Relaxed structures from a DFT study of the etch step *NbF4 + *F → NbF5(g) (the Nb is an adatom, and takes F from the terrace) on Nb(110) with 7.3 F per nm² on its terrace

They can include metastable forms and reference structures, such as a clean host or a free molecule. Learned potentials proposed many of the starting structures, and made any amorphous part.

A slab (F13Nb65), relaxed in r2SCAN+rVV10 with the first 32 atoms held:
78
Lattice="11.4108 0 0 -3.8036 10.7582 0 0 0 22.5" pbc="T T F"
Nb 0.951 1.345 6
Nb 3.804 1.345 6
Nb 6.656 1.345 6
Nb 9.509 1.345 6
Nb 0 4.034 6
Nb 2.853 4.034 6
Nb 5.705 4.034 6
Nb 8.558 4.034 6
Nb -0.951 6.724 6
Nb 1.902 6.724 6
Nb 4.755 6.724 6
Nb 7.607 6.724 6
Nb -1.902 9.413 6
Nb 0.951 9.413 6
Nb 3.804 9.413 6
Nb 6.656 9.413 6
Nb 0 0 8.329
Nb 2.853 0 8.329
Nb 5.705 0 8.329
Nb 8.558 0 8.329
Nb -0.951 2.69 8.329
Nb 1.902 2.69 8.329
Nb 4.755 2.69 8.329
Nb 7.607 2.69 8.329
Nb -1.902 5.379 8.329
Nb 0.951 5.379 8.329
Nb 3.804 5.379 8.329
Nb 6.656 5.379 8.329
Nb -2.853 8.069 8.329
Nb 0 8.069 8.329
Nb 2.853 8.069 8.329
Nb 5.705 8.069 8.329
Nb 0.93 1.324 10.605
Nb 3.805 1.338 10.624
Nb 6.616 1.364 10.643
Nb 2.882 4.041 10.633
Nb 5.685 4.048 10.645
Nb 4.759 6.747 10.606
Nb 9.482 1.359 10.659
Nb 0.01 4.024 10.661
Nb 8.538 4.029 10.665
Nb -0.909 6.692 10.679
Nb 1.938 6.682 10.677
Nb 7.604 6.722 10.657
Nb -1.881 9.398 10.673
Nb 0.959 9.393 10.675
Nb 3.783 9.429 10.658
Nb 6.646 9.435 10.673
Nb 1.947 2.614 12.803
Nb 7.573 2.742 12.949
Nb 6.634 5.461 12.922
Nb 2.953 8.024 12.902
Nb 5.685 8.099 12.93
Nb 0.001 0.012 12.955
Nb 5.652 0.012 12.965
Nb 8.519 0.064 12.987
Nb -0.915 2.629 12.985
Nb -1.85 5.35 12.961
Nb 3.904 5.394 13.01
Nb 0.1 7.948 12.969
Nb -2.788 8.025 12.958
Nb -0.982 10.71 12.968
Nb 4.775 2.604 13.067
Nb 1.057 5.246 13.181
F 8.001 4.459 14.306
F 7.096 7.158 14.318
F -2.433 9.741 14.333
F 0.432 9.69 14.327
F 3.225 9.726 14.318
F 6.136 9.792 14.316
F 8.954 1.793 14.37
F -0.687 4.282 14.393
F -1.447 7.09 14.376
F 3.976 5.127 15.093
F 4.6 2.692 15.207
Nb 2.734 3.477 15.202
F 1.507 5.068 15.299
F 1.887 2.247 16.34

A slab (F13Nb65), relaxed in r2SCAN+rVV10 with the first 32 atoms held:
78
Lattice="11.4108 0 0 -3.8036 10.7582 0 0 0 22.5" pbc="T T F"
Nb 0.951 1.345 6
Nb 3.804 1.345 6
Nb 6.656 1.345 6
Nb 9.509 1.345 6
Nb 0 4.034 6
Nb 2.853 4.034 6
Nb 5.705 4.034 6
Nb 8.558 4.034 6
Nb -0.951 6.724 6
Nb 1.902 6.724 6
Nb 4.755 6.724 6
Nb 7.607 6.724 6
Nb -1.902 9.413 6
Nb 0.951 9.413 6
Nb 3.804 9.413 6
Nb 6.656 9.413 6
Nb 0 0 8.329
Nb 2.853 0 8.329
Nb 5.705 0 8.329
Nb 8.558 0 8.329
Nb -0.951 2.69 8.329
Nb 1.902 2.69 8.329
Nb 4.755 2.69 8.329
Nb 7.607 2.69 8.329
Nb -1.902 5.379 8.329
Nb 0.951 5.379 8.329
Nb 3.804 5.379 8.329
Nb 6.656 5.379 8.329
Nb -2.853 8.069 8.329
Nb 0 8.069 8.329
Nb 2.853 8.069 8.329
Nb 5.705 8.069 8.329
Nb 0.937 1.335 10.601
Nb 6.621 1.375 10.644
Nb 5.702 4.041 10.635
Nb -0.904 6.703 10.65
Nb 4.753 6.72 10.647
Nb 3.784 9.433 10.645
Nb 9.491 1.35 10.653
Nb 3.786 1.365 10.651
Nb 0.044 4.023 10.666
Nb 2.861 4.026 10.652
Nb 8.578 4.03 10.667
Nb 1.911 6.714 10.668
Nb 7.64 6.702 10.668
Nb -1.897 9.406 10.656
Nb 0.94 9.433 10.665
Nb 6.643 9.399 10.661
Nb -0.894 2.582 12.869
Nb 1.897 2.612 12.922
Nb -1.76 5.335 12.909
Nb 6.728 5.366 12.949
Nb -1.041 10.743 12.916
Nb 7.555 10.72 12.916
Nb 5.653 0.032 12.957
Nb 7.568 2.697 12.959
Nb 3.902 5.394 12.977
Nb -2.738 7.976 12.961
Nb 0.022 8.049 12.955
Nb 5.741 8.037 12.96
Nb 2.883 8.111 12.968
Nb 4.693 10.755 12.983
Nb 4.814 2.725 13.094
Nb 1.055 5.369 13.208
F 9.006 1.775 14.314
F 8.197 4.41 14.29
F 7.137 7.062 14.334
F 4.254 7.179 14.345
F -2.487 9.733 14.317
F 0.364 9.799 14.304
F 6.129 9.781 14.33
F 1.448 7.291 14.389
F 3.207 9.828 14.375
F 1.982 2.437 15.048
F 4.533 2.622 15.215
Nb 3.144 4.107 15.23
F 1.292 4.898 15.322
F 4.061 5.297 16.349

A slab (F13Nb65), relaxed in r2SCAN+rVV10 with the first 32 atoms held:
78
Lattice="11.4108 0 0 -3.8036 10.7582 0 0 0 22.5" pbc="T T F"
Nb 0.951 1.345 6
Nb 3.804 1.345 6
Nb 6.656 1.345 6
Nb 9.509 1.345 6
Nb 0 4.034 6
Nb 2.853 4.034 6
Nb 5.705 4.034 6
Nb 8.558 4.034 6
Nb -0.951 6.724 6
Nb 1.902 6.724 6
Nb 4.755 6.724 6
Nb 7.607 6.724 6
Nb -1.902 9.413 6
Nb 0.951 9.413 6
Nb 3.804 9.413 6
Nb 6.656 9.413 6
Nb 0 0 8.329
Nb 2.853 0 8.329
Nb 5.705 0 8.329
Nb 8.558 0 8.329
Nb -0.951 2.69 8.329
Nb 1.902 2.69 8.329
Nb 4.755 2.69 8.329
Nb 7.607 2.69 8.329
Nb -1.902 5.379 8.329
Nb 0.951 5.379 8.329
Nb 3.804 5.379 8.329
Nb 6.656 5.379 8.329
Nb -2.853 8.069 8.329
Nb 0 8.069 8.329
Nb 2.853 8.069 8.329
Nb 5.705 8.069 8.329
Nb 0.938 1.337 10.618
Nb 3.796 1.363 10.641
Nb 6.625 1.372 10.646
Nb 2.854 4.004 10.628
Nb 5.72 4.035 10.629
Nb 4.777 6.77 10.583
Nb 9.488 1.36 10.65
Nb 0.03 4.01 10.685
Nb 8.567 4.035 10.677
Nb -0.909 6.698 10.675
Nb 1.913 6.706 10.654
Nb 7.618 6.725 10.661
Nb -1.881 9.413 10.675
Nb 0.961 9.427 10.669
Nb 3.78 9.443 10.668
Nb 6.641 9.432 10.678
Nb 3.899 5.421 12.738
Nb 0.008 0.025 12.941
Nb 2.815 0.013 12.933
Nb 2.939 8.07 12.937
Nb 5.685 8.109 12.949
Nb 5.664 0.03 12.961
Nb 8.528 0.077 12.995
Nb -0.874 2.615 12.961
Nb 1.962 2.615 13.006
Nb 7.567 2.748 12.964
Nb -1.836 5.363 12.989
Nb 6.688 5.464 12.966
Nb -2.793 8.017 12.956
Nb 0.122 7.958 12.951
Nb 4.81 2.704 13.076
Nb 1.055 5.357 13.152
F 8.048 4.431 14.345
F 7.094 7.173 14.338
F -2.412 9.749 14.306
F 0.406 9.708 14.293
F 3.233 9.767 14.349
F 6.151 9.811 14.321
F 8.978 1.82 14.355
F -0.554 4.28 14.376
F -1.437 7.113 14.376
F 2.108 2.956 15.077
F 4.634 2.966 15.205
Nb 3.398 4.572 15.154
F 1.578 5.415 15.284
F 4.393 5.713 16.266

A slab (F8Nb64), relaxed in r2SCAN+rVV10 with the first 32 atoms held:
72
Lattice="11.4108 0 0 -3.8036 10.7582 0 0 0 22.5" pbc="T T F"
Nb 0.951 1.345 6
Nb 3.804 1.345 6
Nb 6.656 1.345 6
Nb 9.509 1.345 6
Nb 0 4.034 6
Nb 2.853 4.034 6
Nb 5.705 4.034 6
Nb 8.558 4.034 6
Nb -0.951 6.724 6
Nb 1.902 6.724 6
Nb 4.755 6.724 6
Nb 7.607 6.724 6
Nb -1.902 9.413 6
Nb 0.951 9.413 6
Nb 3.804 9.413 6
Nb 6.656 9.413 6
Nb 0 0 8.329
Nb 2.853 0 8.329
Nb 5.705 0 8.329
Nb 8.558 0 8.329
Nb -0.951 2.69 8.329
Nb 1.902 2.69 8.329
Nb 4.755 2.69 8.329
Nb 7.607 2.69 8.329
Nb -1.902 5.379 8.329
Nb 0.951 5.379 8.329
Nb 3.804 5.379 8.329
Nb 6.656 5.379 8.329
Nb -2.853 8.069 8.329
Nb 0 8.069 8.329
Nb 2.853 8.069 8.329
Nb 5.705 8.069 8.329
Nb 0.94 1.343 10.643
Nb 3.798 1.345 10.63
Nb 6.624 1.367 10.633
Nb 0.022 4.011 10.64
Nb 2.881 4.015 10.624
Nb 5.703 4.04 10.63
Nb 1.931 6.711 10.64
Nb 4.753 6.735 10.644
Nb 9.476 1.354 10.681
Nb 8.55 4.023 10.689
Nb -0.906 6.693 10.667
Nb 7.612 6.719 10.685
Nb -1.895 9.412 10.685
Nb 0.959 9.425 10.69
Nb 3.785 9.442 10.681
Nb 6.636 9.428 10.701
Nb 1.108 5.269 12.837
Nb -0.918 2.62 12.949
Nb 1.903 2.629 12.876
Nb 4.708 2.723 12.858
Nb 3.862 5.399 12.876
Nb -2.763 8.006 12.942
Nb 2.929 8.062 12.949
Nb 2.78 0.003 12.963
Nb 11.387 0.02 12.959
Nb 5.608 0.075 12.976
Nb 8.47 0.063 13
Nb 7.505 2.758 12.976
Nb -1.744 5.288 12.957
Nb 6.63 5.448 12.963
Nb 0.138 7.952 12.958
Nb 5.68 8.085 12.959
F 8.978 1.83 14.35
F 8.092 4.481 14.313
F -1.424 7.058 14.348
F 7.132 7.161 14.322
F -2.471 9.716 14.323
F 0.375 9.705 14.314
F 6.105 9.804 14.324
F 3.17 9.753 14.35

A slab (F13Nb65), relaxed in r2SCAN+rVV10 with the first 32 atoms held:
78
Lattice="11.4108 0 0 -3.8036 10.7582 0 0 0 22.5" pbc="T T F"
Nb 0.951 1.345 6
Nb 3.804 1.345 6
Nb 6.656 1.345 6
Nb 9.509 1.345 6
Nb 0 4.034 6
Nb 2.853 4.034 6
Nb 5.705 4.034 6
Nb 8.558 4.034 6
Nb -0.951 6.724 6
Nb 1.902 6.724 6
Nb 4.755 6.724 6
Nb 7.607 6.724 6
Nb -1.902 9.413 6
Nb 0.951 9.413 6
Nb 3.804 9.413 6
Nb 6.656 9.413 6
Nb 0 0 8.329
Nb 2.853 0 8.329
Nb 5.705 0 8.329
Nb 8.558 0 8.329
Nb -0.951 2.69 8.329
Nb 1.902 2.69 8.329
Nb 4.755 2.69 8.329
Nb 7.607 2.69 8.329
Nb -1.902 5.379 8.329
Nb 0.951 5.379 8.329
Nb 3.804 5.379 8.329
Nb 6.656 5.379 8.329
Nb -2.853 8.069 8.329
Nb 0 8.069 8.329
Nb 2.853 8.069 8.329
Nb 5.705 8.069 8.329
Nb 3.804 1.332 10.613
Nb 9.472 1.38 10.647
Nb 2.881 4.033 10.634
Nb 5.694 4.041 10.644
Nb 1.944 6.704 10.644
Nb 4.773 6.726 10.645
Nb 7.617 6.732 10.629
Nb 0.961 9.395 10.644
Nb 0.94 1.364 10.668
Nb 6.626 1.369 10.684
Nb 0.02 4.032 10.655
Nb 8.534 4.025 10.657
Nb -0.923 6.706 10.66
Nb -1.904 9.411 10.66
Nb 3.8 9.421 10.676
Nb 6.638 9.439 10.661
Nb 5.567 0.028 12.945
Nb 8.512 0.077 12.948
Nb 1.94 2.648 12.925
Nb 4.681 2.72 12.931
Nb 10.381 2.742 12.931
Nb -1.845 5.387 12.913
Nb 6.697 5.494 12.939
Nb -2.862 8.113 12.945
Nb 5.716 8.149 12.947
Nb -0.968 10.739 12.934
Nb 11.292 0.088 12.965
Nb 1.018 5.352 12.953
Nb 2.889 8.034 12.956
Nb 0.051 8.057 12.984
Nb 3.825 5.424 13.091
Nb 7.592 2.754 13.195
F 1.427 0.975 14.317
F 0.489 3.61 14.291
F -0.377 6.308 14.332
F 8.279 6.409 14.308
F 1.556 9.045 14.349
F -1.361 9.065 14.331
F 4.31 9.118 14.305
F 7.199 9.098 14.339
F 7.033 0.862 14.351
F 4.806 2.709 15.068
Nb 5.798 4.482 15.218
F 3.875 5.136 15.217
F 7.357 3.214 15.335
F 6.464 5.854 16.31

A slab (F13Nb65), relaxed in r2SCAN+rVV10 with the first 32 atoms held:
78
Lattice="11.4108 0 0 -3.8036 10.7582 0 0 0 22.5" pbc="T T F"
Nb 0.951 1.345 6
Nb 3.804 1.345 6
Nb 6.656 1.345 6
Nb 9.509 1.345 6
Nb 0 4.034 6
Nb 2.853 4.034 6
Nb 5.705 4.034 6
Nb 8.558 4.034 6
Nb -0.951 6.724 6
Nb 1.902 6.724 6
Nb 4.755 6.724 6
Nb 7.607 6.724 6
Nb -1.902 9.413 6
Nb 0.951 9.413 6
Nb 3.804 9.413 6
Nb 6.656 9.413 6
Nb 0 0 8.329
Nb 2.853 0 8.329
Nb 5.705 0 8.329
Nb 8.558 0 8.329
Nb -0.951 2.69 8.329
Nb 1.902 2.69 8.329
Nb 4.755 2.69 8.329
Nb 7.607 2.69 8.329
Nb -1.902 5.379 8.329
Nb 0.951 5.379 8.329
Nb 3.804 5.379 8.329
Nb 6.656 5.379 8.329
Nb -2.853 8.069 8.329
Nb 0 8.069 8.329
Nb 2.853 8.069 8.329
Nb 5.705 8.069 8.329
Nb 3.809 1.326 10.62
Nb 2.877 4.032 10.631
Nb 5.681 4.051 10.639
Nb 1.936 6.703 10.643
Nb 4.752 6.741 10.645
Nb 7.61 6.74 10.632
Nb 0.973 9.388 10.615
Nb 0.955 1.35 10.673
Nb 6.623 1.363 10.697
Nb 9.475 1.385 10.68
Nb 0.019 4.024 10.663
Nb 8.529 4.036 10.663
Nb -0.916 6.701 10.674
Nb -1.882 9.4 10.657
Nb 3.788 9.428 10.662
Nb 6.645 9.437 10.658
Nb 1.953 2.601 12.93
Nb 4.682 2.75 12.908
Nb -1.872 5.369 12.923
Nb 6.655 5.521 12.925
Nb -2.871 8.119 12.944
Nb 2.838 8.104 12.93
Nb 1.828 10.753 12.886
Nb 11.365 0.041 12.978
Nb 8.513 0.085 12.981
Nb 10.363 2.746 12.968
Nb 0.998 5.309 12.951
Nb 0.089 8.016 12.97
Nb 5.69 8.193 12.952
Nb -0.906 10.664 12.951
Nb 3.792 5.434 13.067
Nb 7.549 2.819 13.164
F 1.49 0.942 14.322
F 7.001 0.907 14.331
F 0.535 3.577 14.31
F -0.422 6.303 14.309
F 8.231 6.405 14.297
F -1.357 8.981 14.334
F 4.266 9.095 14.345
F 10.017 0.999 14.395
F 7.177 9.064 14.354
F 4.777 2.713 15.052
Nb 5.747 4.497 15.201
F 3.831 5.162 15.201
F 7.326 3.245 15.309
F 6.41 5.867 16.299

A slab (F13Nb65), relaxed in r2SCAN+rVV10 with the first 32 atoms held:
78
Lattice="11.4108 0 0 -3.8036 10.7582 0 0 0 22.5" pbc="T T F"
Nb 0.951 1.345 6
Nb 3.804 1.345 6
Nb 6.656 1.345 6
Nb 9.509 1.345 6
Nb 0 4.034 6
Nb 2.853 4.034 6
Nb 5.705 4.034 6
Nb 8.558 4.034 6
Nb -0.951 6.724 6
Nb 1.902 6.724 6
Nb 4.755 6.724 6
Nb 7.607 6.724 6
Nb -1.902 9.413 6
Nb 0.951 9.413 6
Nb 3.804 9.413 6
Nb 6.656 9.413 6
Nb 0 0 8.329
Nb 2.853 0 8.329
Nb 5.705 0 8.329
Nb 8.558 0 8.329
Nb -0.951 2.69 8.329
Nb 1.902 2.69 8.329
Nb 4.755 2.69 8.329
Nb 7.607 2.69 8.329
Nb -1.902 5.379 8.329
Nb 0.951 5.379 8.329
Nb 3.804 5.379 8.329
Nb 6.656 5.379 8.329
Nb -2.853 8.069 8.329
Nb 0 8.069 8.329
Nb 2.853 8.069 8.329
Nb 5.705 8.069 8.329
Nb 3.808 1.332 10.611
Nb 9.466 1.375 10.641
Nb 2.868 4.02 10.634
Nb 1.945 6.699 10.639
Nb 7.629 6.736 10.608
Nb 0.966 9.397 10.64
Nb 6.655 9.439 10.642
Nb 0.932 1.37 10.671
Nb 6.628 1.371 10.68
Nb 0.005 4.045 10.666
Nb 5.698 4.034 10.657
Nb 8.536 4.048 10.66
Nb -0.918 6.712 10.655
Nb 4.762 6.725 10.671
Nb -1.889 9.406 10.677
Nb 3.805 9.415 10.686
Nb 2.87 0.028 12.935
Nb 5.581 0.045 12.944
Nb 11.271 0.089 12.94
Nb 1.925 2.663 12.936
Nb 10.333 2.743 12.909
Nb -1.914 5.478 12.948
Nb 6.723 5.474 12.876
Nb -2.77 8.074 12.922
Nb 8.537 0.043 12.962
Nb 4.688 2.695 13.002
Nb 1.021 5.347 12.959
Nb 2.902 8.022 12.958
Nb 0.082 8.063 12.978
Nb 5.784 8.15 12.971
Nb 3.749 5.372 13.073
Nb 7.584 2.741 13.207
F 1.413 0.973 14.296
F 0.411 3.616 14.271
F -0.393 6.302 14.344
F -1.353 9.086 14.3
F 1.574 9.051 14.34
F 4.313 9.079 14.313
F 7.33 9.121 14.312
F 7.044 0.806 14.354
F 6.002 6.715 14.599
F 4.878 2.871 15.122
Nb 6.011 4.561 15.228
F 4.083 5.237 15.19
F 7.379 3.083 15.326
F 7.09 5.419 16.511
